Relaxed structures: P4/nmm BiOBr(001) on Pm-3m PbTiO3(100)

5 cells of BiOBr(001) on 5 of PbTiO3(100), with [1-20] along [012]; the film is strained by +0.1% and +0.1% in the plane and +0.3% along its normal. The learned potential PET-MAD placed the film on the substrate, for up to three pairs of terminations. DFT then relaxed up to 6 Å on each side of the interface, with the rest of the substrate held and the rest of the film rigid, and the same atoms of each slab alone.

The interface (30 Bi, 30 Br, 105 O, 25 Pb and 25 Ti atoms), relaxed in r2SCAN+rVV10:
215
Lattice="3.9296 7.8592 0 -7.8592 3.9296 0 0 0 56" pbc="T T F"
O -3.872 2.022 6.597
O 0.057 2.022 6.597
O -5.832 3.98 6.601
O -1.902 3.98 6.601
O -3.872 5.951 6.597
O 0.057 5.951 6.597
O -5.832 7.91 6.601
O -1.902 7.91 6.601
O 2.028 7.91 6.601
O -3.872 9.881 6.597
Ti -2.044 1.895 6.741
Ti -5.974 5.824 6.741
Ti -2.044 5.824 6.741
Ti 1.885 5.824 6.741
Ti -2.044 9.754 6.741
Pb -4.052 3.829 8.433
Pb -0.123 3.829 8.433
Pb -4.052 7.758 8.433
Pb -0.123 7.758 8.433
Pb 3.807 7.758 8.433
O -1.912 2.011 8.566
O -5.841 5.941 8.566
O -1.912 5.941 8.566
O 2.018 5.941 8.566
O -1.912 9.871 8.566
Ti -2.035 1.903 10.586
O -3.887 2.012 10.564
O 0.042 2.012 10.564
O -5.838 3.965 10.566
O -1.908 3.965 10.566
Ti -5.965 5.833 10.586
Ti -2.035 5.833 10.586
Ti 1.895 5.833 10.586
O -3.887 5.941 10.564
O 0.043 5.941 10.564
O -5.838 7.894 10.566
O -1.908 7.894 10.566
O 2.021 7.894 10.566
Ti -2.035 9.762 10.586
O -3.887 9.871 10.564
Pb 0 0 12.506
O -1.965 1.965 12.506
Pb -3.93 3.93 12.506
Pb 0 3.93 12.506
O -5.894 5.894 12.506
O -1.965 5.894 12.506
O 1.965 5.894 12.506
Pb -3.93 7.859 12.506
Pb 0 7.859 12.506
O -1.965 9.824 12.506
O -3.93 1.965 14.471
Ti -1.965 1.965 14.471
O 0 1.965 14.471
O -5.894 3.93 14.471
O -1.965 3.93 14.471
O 1.965 3.93 14.471
Ti -5.894 5.894 14.471
O -3.93 5.894 14.471
Ti -1.965 5.894 14.471
O 0 5.894 14.471
Ti 1.965 5.894 14.471
O -1.965 7.859 14.471
O 1.965 7.859 14.471
O -3.93 9.824 14.471
Ti -1.965 9.824 14.471
Pb 0 0 16.436
O -1.965 1.965 16.436
Pb -3.93 3.93 16.436
Pb 0 3.93 16.436
O -5.894 5.894 16.436
O -1.965 5.894 16.436
O 1.965 5.894 16.436
Pb -3.93 7.859 16.436
Pb 0 7.859 16.436
O -1.965 9.824 16.436
O -3.93 1.965 18.401
Ti -1.965 1.965 18.401
O 0 1.965 18.401
O -5.894 3.93 18.401
O -1.965 3.93 18.401
O 1.965 3.93 18.401
Ti -5.894 5.894 18.401
O -3.93 5.894 18.401
Ti -1.965 5.894 18.401
O 0 5.894 18.401
Ti 1.965 5.894 18.401
O -1.965 7.859 18.401
O 1.965 7.859 18.401
O -3.93 9.824 18.401
Ti -1.965 9.824 18.401
Pb -7.665 3.908 20.32
Pb -3.743 3.903 20.328
Pb 0.186 3.896 20.322
Pb -3.735 7.831 20.328
Pb 0.183 7.838 20.324
O -2.049 1.98 20.356
O -5.974 5.913 20.353
O -2.042 5.908 20.365
O 1.875 5.904 20.357
O -2.04 9.826 20.353
O -3.971 1.986 22.339
O -0.048 1.983 22.33
O -6.005 3.94 22.34
O -3.972 5.928 22.349
O -3.972 9.847 22.319
Ti -1.856 1.954 22.386
O -2.094 3.939 22.382
O 1.829 3.937 22.365
Ti -5.775 5.882 22.385
Ti -1.853 5.883 22.394
O -0.047 5.925 22.362
Ti 2.084 5.875 22.367
O -2.09 7.867 22.385
O 1.839 7.863 22.368
Ti -1.845 9.816 22.386
Pb -7.493 3.905 24.181
Pb 0.421 3.899 24.241
Pb 0.425 7.796 24.238
O -2.105 1.964 24.258
Pb -3.519 3.893 24.254
O -6.046 5.899 24.254
O -2.109 5.903 24.28
O 1.846 5.896 24.253
Pb -3.498 7.835 24.259
O -2.114 9.854 24.252
Br -2.289 3.146 27.519
Br 0.832 5.5 27.521
Br -4.655 6.267 27.505
Br -1.526 8.625 27.502
Br -7.806 3.919 27.563
Bi 0.45 2.748 29.094
Bi -5.048 3.529 29.09
Bi -1.912 5.886 29.077
Bi 1.225 8.241 29.097
Bi -4.265 9.019 29.089
O -1.124 1.565 30.327
O -3.875 1.956 30.327
O -0.729 4.313 30.328
O -3.483 4.704 30.326
O -6.229 5.098 30.326
O 2.41 6.67 30.326
O -0.338 7.065 30.328
O -3.091 7.456 30.327
O -5.838 7.848 30.328
O -2.696 10.204 30.325
Bi -2.299 3.135 31.569
Bi -7.805 3.918 31.566
Bi 0.84 5.493 31.57
Bi -4.66 6.273 31.57
Bi -1.52 8.636 31.569
Br 0.448 2.741 33.111
Br -5.054 3.527 33.111
Br -1.91 5.884 33.111
Br 1.234 8.242 33.111
Br -4.268 9.028 33.111
Br -2.304 3.138 35.686
Br -7.805 3.923 35.686
Br 0.84 5.495 35.686
Br -4.662 6.281 35.686
Br -1.518 8.639 35.686
Bi 0.445 2.743 37.237
Bi -5.057 3.529 37.237
Bi -1.913 5.887 37.237
Bi 1.23 8.245 37.237
Bi -4.271 9.031 37.237
O -1.127 1.564 38.485
O -3.877 1.956 38.485
O -0.733 4.314 38.485
O -3.485 4.708 38.485
O -6.235 5.1 38.485
O 2.41 6.672 38.485
O -0.341 7.066 38.485
O -3.091 7.458 38.485
O -5.843 7.851 38.485
O -2.699 10.209 38.485
Bi -2.301 3.138 39.733
Bi -7.802 3.924 39.733
Bi 0.843 5.496 39.733
Bi -4.659 6.282 39.733
Bi -1.515 8.639 39.733
Br 0.448 2.741 41.285
Br -5.054 3.527 41.285
Br -1.91 5.884 41.285
Br 1.234 8.242 41.285
Br -4.268 9.028 41.285
Br -2.304 3.138 43.859
Br -7.805 3.923 43.859
Br 0.84 5.495 43.859
Br -4.662 6.281 43.859
Br -1.518 8.639 43.859
Bi 0.442 2.746 45.395
Bi -5.06 3.532 45.395
Bi -1.916 5.889 45.395
Bi 1.228 8.247 45.395
Bi -4.274 9.033 45.395
O -1.131 1.568 46.638
O -3.878 1.958 46.641
O -0.734 4.316 46.641
O -3.488 4.712 46.638
O -6.236 5.101 46.641
O 2.41 6.673 46.641
O -0.345 7.069 46.638
O -3.092 7.459 46.641
O -5.846 7.855 46.638
O -2.702 10.213 46.638
Bi -2.307 3.139 47.878
Bi -7.809 3.925 47.878
Bi 0.837 5.497 47.878
Bi -4.665 6.283 47.878
Bi -1.521 8.64 47.878
Br 0.444 2.745 49.469
Br -5.057 3.531 49.469
Br -1.913 5.889 49.469
Br 1.23 8.246 49.469
Br -4.271 9.032 49.469

The strained slab of P4/nmm BiOBr(001) alone (30 Bi, 30 Br and 30 O atoms), relaxed in r2SCAN+rVV10:
90
Lattice="3.9296 7.8592 0 -7.8592 3.9296 0 0 0 35.84" pbc="T T F"
Br -2.304 3.135 6.938
Br -7.805 3.921 6.938
Br 0.84 5.493 6.938
Br -4.662 6.279 6.938
Br -1.518 8.636 6.938
Bi 0.447 2.745 8.527
Bi -5.055 3.531 8.527
Bi -1.911 5.888 8.527
Bi 1.233 8.246 8.527
Bi -4.269 9.032 8.527
O -1.127 1.565 9.766
O -3.878 1.958 9.767
O -0.734 4.316 9.767
O -3.484 4.709 9.766
O -6.236 5.102 9.767
O 2.409 6.673 9.767
O -0.341 7.067 9.766
O -3.092 7.459 9.767
O -5.842 7.853 9.766
O -2.698 10.21 9.766
Bi -2.306 3.139 11.009
Bi -7.807 3.925 11.009
Bi 0.838 5.497 11.009
Bi -4.664 6.282 11.009
Bi -1.52 8.64 11.009
Br 0.447 2.744 12.545
Br -5.054 3.53 12.545
Br -1.911 5.888 12.545
Br 1.233 8.245 12.545
Br -4.268 9.031 12.545
Br -2.304 3.141 15.119
Br -7.806 3.927 15.119
Br 0.839 5.499 15.119
Br -4.662 6.285 15.119
Br -1.518 8.642 15.119
Bi 0.444 2.747 16.67
Bi -5.058 3.533 16.67
Bi -1.914 5.89 16.67
Bi 1.23 8.248 16.67
Bi -4.272 9.034 16.67
O -1.128 1.567 17.919
O -3.878 1.96 17.919
O -0.734 4.318 17.919
O -3.486 4.711 17.919
O -6.236 5.104 17.919
O 2.41 6.675 17.919
O -0.342 7.069 17.919
O -3.092 7.461 17.919
O -5.844 7.855 17.919
O -2.7 10.213 17.919
Bi -2.302 3.141 19.167
Bi -7.803 3.927 19.167
Bi 0.842 5.499 19.167
Bi -4.659 6.285 19.167
Bi -1.516 8.643 19.167
Br 0.447 2.744 20.718
Br -5.054 3.53 20.718
Br -1.911 5.888 20.718
Br 1.233 8.245 20.718
Br -4.268 9.031 20.718
Br -2.304 3.141 23.293
Br -7.806 3.927 23.293
Br 0.839 5.499 23.293
Br -4.662 6.285 23.293
Br -1.518 8.642 23.293
Bi 0.441 2.749 24.828
Bi -5.06 3.535 24.828
Bi -1.917 5.893 24.828
Bi 1.227 8.251 24.828
Bi -4.274 9.036 24.828
O -1.131 1.571 26.072
O -3.879 1.961 26.075
O -0.735 4.319 26.075
O -3.489 4.715 26.072
O -6.236 5.105 26.075
O 2.409 6.677 26.075
O -0.345 7.073 26.072
O -3.093 7.463 26.075
O -5.847 7.859 26.072
O -2.703 10.216 26.072
Bi -2.308 3.143 27.312
Bi -7.809 3.928 27.312
Bi 0.836 5.5 27.312
Bi -4.665 6.286 27.312
Bi -1.522 8.644 27.312
Br 0.444 2.748 28.902
Br -5.058 3.534 28.902
Br -1.914 5.892 28.902
Br 1.23 8.25 28.902
Br -4.272 9.036 28.902

The interface (30 Bi, 30 Br, 105 O, 25 Pb and 25 Ti atoms), relaxed in r2SCAN+rVV10:
215
Lattice="3.9296 7.8592 0 -7.8592 3.9296 0 0 0 56" pbc="T T F"
O -2.101 1.958 6.793
Pb -7.421 3.977 6.808
Pb -3.491 3.977 6.808
Pb 0.438 3.977 6.808
O -6.03 5.888 6.793
O -2.101 5.888 6.793
O 1.829 5.888 6.793
Pb -3.491 7.907 6.808
Pb 0.438 7.907 6.808
O -2.101 9.817 6.793
O -0.039 1.934 8.714
Ti -1.837 1.986 8.667
O -6.017 3.921 8.676
O -2.087 3.921 8.676
O 1.842 3.921 8.676
Ti -5.766 5.916 8.667
O -3.969 5.864 8.714
Ti -1.837 5.916 8.667
O -0.039 5.864 8.714
Ti 2.093 5.916 8.667
O -2.087 7.851 8.676
O 1.842 7.851 8.676
O -3.969 9.793 8.714
Ti -1.837 9.846 8.667
O -0.039 9.793 8.714
O -2.051 1.951 10.69
Pb -7.649 3.962 10.722
Pb -3.72 3.962 10.722
Pb 0.21 3.962 10.722
O -5.981 5.88 10.69
O -2.051 5.88 10.69
O 1.879 5.88 10.69
Pb -3.72 7.891 10.722
Pb 0.21 7.891 10.722
O -2.051 9.81 10.69
O -3.93 1.965 12.65
Ti -1.965 1.965 12.65
O 0 1.965 12.65
O -5.894 3.93 12.65
O -1.965 3.93 12.65
O 1.965 3.93 12.65
Ti -5.894 5.894 12.65
O -3.93 5.894 12.65
Ti -1.965 5.894 12.65
O 0 5.894 12.65
Ti 1.965 5.894 12.65
O -1.965 7.859 12.65
O 1.965 7.859 12.65
O -3.93 9.824 12.65
Ti -1.965 9.824 12.65
Pb 0 0 14.615
O -1.965 1.965 14.615
Pb -3.93 3.93 14.615
Pb 0 3.93 14.615
O -5.894 5.894 14.615
O -1.965 5.894 14.615
O 1.965 5.894 14.615
Pb -3.93 7.859 14.615
Pb 0 7.859 14.615
O -1.965 9.824 14.615
O -3.93 1.965 16.58
Ti -1.965 1.965 16.58
O 0 1.965 16.58
O -5.894 3.93 16.58
O -1.965 3.93 16.58
O 1.965 3.93 16.58
Ti -5.894 5.894 16.58
O -3.93 5.894 16.58
Ti -1.965 5.894 16.58
O 0 5.894 16.58
Ti 1.965 5.894 16.58
O -1.965 7.859 16.58
O 1.965 7.859 16.58
O -3.93 9.824 16.58
Ti -1.965 9.824 16.58
Pb 0 0 18.545
O -1.965 1.965 18.545
Pb -3.93 3.93 18.545
Pb 0 3.93 18.545
O -5.894 5.894 18.545
O -1.965 5.894 18.545
O 1.965 5.894 18.545
Pb -3.93 7.859 18.545
Pb 0 7.859 18.545
O -1.965 9.824 18.545
Ti -2.028 1.925 20.469
O -3.894 2 20.511
O 0.037 1.991 20.483
O -5.87 3.966 20.476
O -1.92 3.951 20.483
Ti -5.945 5.829 20.471
Ti -2.036 5.822 20.464
Ti 1.887 5.825 20.462
O -3.905 5.933 20.482
O 0.037 5.944 20.476
O -5.852 7.894 20.508
O -1.931 7.902 20.485
O 2.037 7.897 20.49
Ti -2.017 9.755 20.467
O -3.894 9.899 20.489
O -1.914 5.945 22.428
Pb 3.844 7.775 22.384
O -1.851 1.94 22.516
O -5.912 5.883 22.527
O 2.058 5.994 22.495
O -1.983 9.93 22.505
Pb -0.094 7.818 22.639
Pb -3.991 3.837 22.746
Pb -0.06 3.831 22.695
Pb -4.04 7.758 22.666
Ti -2.005 5.852 24.237
Ti -2.002 1.849 24.349
Ti 1.915 5.859 24.312
O 0.036 5.965 24.343
O -1.918 7.901 24.334
Ti -2.08 9.781 24.328
O -3.865 2.006 24.397
O -1.906 4.002 24.358
Ti -5.983 5.796 24.363
O -3.864 5.95 24.36
O -5.849 7.929 24.401
O -3.89 9.85 24.532
O 0.057 2.044 24.572
O -5.808 3.964 24.554
O 2.001 7.897 24.557
Br -2.404 3.019 27.334
Br -4.877 6.231 27.325
Br -1.644 8.681 27.349
Br 0.784 5.464 27.358
Br 3.868 7.813 27.393
Bi 0.335 2.687 28.895
Bi -5.201 3.484 28.9
Bi -2.03 5.849 28.948
Bi 1.131 8.223 28.902
Bi -4.403 9.016 28.904
O -0.862 4.291 30.144
O -3.593 4.676 30.14
O -0.473 7.022 30.144
O -3.205 7.414 30.142
O -1.248 1.525 30.161
O 1.897 3.882 30.155
O -6.355 5.067 30.159
O 2.293 6.635 30.161
O -0.066 9.78 30.155
O -2.817 10.171 30.159
Bi -2.431 3.098 31.392
Bi 0.721 5.45 31.392
Bi -4.783 6.249 31.391
Bi 3.864 7.817 31.401
Bi -1.632 8.603 31.392
Br 0.326 2.705 32.937
Br -5.175 3.491 32.937
Br -2.032 5.849 32.937
Br 1.112 8.207 32.937
Br -4.389 8.993 32.937
Br -2.425 3.102 35.511
Br 0.718 5.46 35.511
Br -4.783 6.246 35.511
Br 3.862 7.818 35.511
Br -1.64 8.604 35.511
Bi 0.323 2.708 37.062
Bi -5.179 3.494 37.062
Bi -2.035 5.852 37.062
Bi 1.109 8.209 37.062
Bi -4.393 8.995 37.062
O -1.249 1.529 38.31
O 1.895 3.886 38.31
O -0.855 4.279 38.311
O -3.607 4.672 38.31
O -6.357 5.065 38.311
O 2.289 6.637 38.311
O -0.463 7.03 38.31
O -3.213 7.423 38.311
O -0.069 9.78 38.311
O -2.821 10.174 38.31
Bi -2.423 3.103 39.559
Bi 0.721 5.46 39.559
Bi -4.78 6.246 39.559
Bi 3.865 7.818 39.559
Bi -1.637 8.604 39.559
Br 0.326 2.705 41.11
Br -5.175 3.491 41.11
Br -2.032 5.849 41.11
Br 1.112 8.207 41.11
Br -4.389 8.993 41.11
Br -2.425 3.102 43.684
Br 0.718 5.46 43.684
Br -4.783 6.246 43.684
Br 3.862 7.818 43.684
Br -1.64 8.604 43.684
Bi 0.32 2.71 45.22
Bi -5.181 3.496 45.22
Bi -2.038 5.854 45.22
Bi 1.106 8.212 45.22
Bi -4.395 8.998 45.22
O -1.252 1.532 46.464
O 1.892 3.89 46.464
O -0.856 4.28 46.467
O -3.61 4.676 46.464
O -6.357 5.066 46.467
O 2.288 6.638 46.467
O -0.466 7.034 46.464
O -3.213 7.424 46.467
O -0.07 9.782 46.467
O -2.824 10.178 46.464
Bi -2.429 3.104 47.703
Bi 0.715 5.462 47.703
Bi -4.787 6.247 47.703
Bi 3.859 7.819 47.703
Bi -1.643 8.605 47.703
Br 0.323 2.71 49.294
Br -5.179 3.496 49.294
Br -2.035 5.853 49.294
Br 1.109 8.211 49.294
Br -4.393 8.997 49.294
